Relaxed crystal structures

HgBeS2 (Pna21), relaxed in r2SCAN+rVV10:
{"group": "Pna2_1", "cell": {"a": 6.411, "b": 7.622, "c": 6.228}, "sites": [["Hg", "4a", 0.0853, 0.6254, 0.989], ["Be", "4a", 0.0703, 0.1253, -0.0177], ["S", "4a", 0.051, 0.0933, 0.3203], ["S", "4a", 0.1118, 0.6552, 0.3931]]}
